Relaxed surfaces of U2O2STe (P4mm)

Miller indices refer to the conventional cell with roughly a = 4.0 Å, c = 7.4 Å. A slab's termination, or an adsorbate's site, needn't be the most stable one. Unless it was free, the lattice is the bulk crystal's, which may come from another functional.

A (103) slab (10 O, 5 S, 5 Te and 10 U atoms, net moment 20.2 μB), relaxed in r2SCAN with the first 12 atoms held:
30
Lattice="3.8987 0 0 0 13.9909 0 0 0 27.3148" pbc="T T F"
Te 0 10.077 11.989
O 1.949 0.921 12.25
U 1.949 12.639 12.34
S 1.949 3.867 13.186
O 0 13.282 13.32
U 0 1.703 13.442
Te 0 6.818 14.128
O 1.949 11.653 14.39
U 1.949 9.38 14.479
S 1.949 0.608 15.326
O 0 10.023 15.46
U 0 12.435 15.581
Te 0 2.944 7.582
O 0 6.51 8.113
U 1.949 5.309 8.266
O 1.949 8.972 8.496
U 0 8.455 9.206
Te 0 13.346 9.726
U 1.949 1.855 10.13
O 1.949 4.164 10.11
S 1.949 6.929 10.688
O 0 2.528 11.167
U 0 4.849 11.466
Te 0 3.703 16.394
O 1.949 8.434 16.468
U 1.949 6.149 16.692
S 1.949 11.561 17.422
O 0 6.831 17.468
U 0 9.136 17.75
S 1.949 8.642 19.452

A (113) slab (12 O, 6 S, 6 Te and 12 U atoms, net moment 24 μB), relaxed in r2SCAN with the first 16 atoms held:
36
Lattice="5.5136 0 0 2.7568 11.2848 0 0 0 28.6612" pbc="T T F"
O 1.378 2.152 12.628
O 4.135 2.152 12.628
U 2.757 0.344 12.707
U 2.757 4.132 12.735
Te 5.514 8.452 13.337
S 5.514 4.795 13.449
O 1.378 0.132 14.504
O 4.135 0.132 14.504
U 5.514 2.112 14.61
U 2.757 9.609 14.582
Te 2.757 6.432 15.212
S 2.757 2.774 15.324
O 4.135 9.396 16.379
O 6.892 9.396 16.379
U 2.757 0.091 16.486
U 5.514 7.588 16.458
Te 5.509 5.717 7.981
U 2.744 4.61 9.158
Te 2.76 1.492 9.262
O 1.341 4.166 10.707
O 4.163 4.17 10.735
U 5.514 2.323 10.866
U 5.499 6.116 11.106
S 2.746 6.7 11.091
Te 2.754 10.503 11.368
S 5.513 0.824 17.216
Te 5.515 4.481 17.304
O 4.126 7.505 18.243
O 6.9 7.505 18.243
U 2.757 9.455 18.345
U 2.756 5.751 18.725
S 5.513 10.309 19.024
O 4.153 5.82 20.205
O 6.873 5.82 20.205
U 5.513 7.424 20.182
S 2.756 8.639 20.828

A (112) slab (10 O, 5 S, 5 Te and 10 U atoms, net moment 20 μB), relaxed in r2SCAN with the first 12 atoms held:
30
Lattice="5.5136 0 0 0 9.4523 0 0 0 27.4516" pbc="T T F"
Te 0 0.639 12.188
U 2.757 5.737 12.456
O 1.378 3.776 12.744
O 4.135 3.776 12.744
S 0 6.528 13.024
U 2.757 2.019 13.18
Te 2.757 8.483 14.428
U 0 4.129 14.695
O 1.378 2.168 14.983
O 4.135 2.168 14.983
S 2.757 4.92 15.263
U 0 0.411 15.419
Te 0 6.352 7.468
U 2.757 5.508 8.842
Te 2.757 2.459 9.592
S 2.757 7.949 10.317
O 1.347 5.383 10.471
O 4.166 5.383 10.471
U 0 7.375 10.461
U 0 3.631 10.978
Te 0 7.004 16.83
U 2.757 2.596 16.917
O 1.393 0.671 17.186
O 4.12 0.671 17.186
S 0 3.481 17.423
U 2.757 8.492 17.992
U 0 0.96 19.096
O 1.364 8.841 19.43
O 4.15 8.841 19.43
S 2.757 2.28 19.512
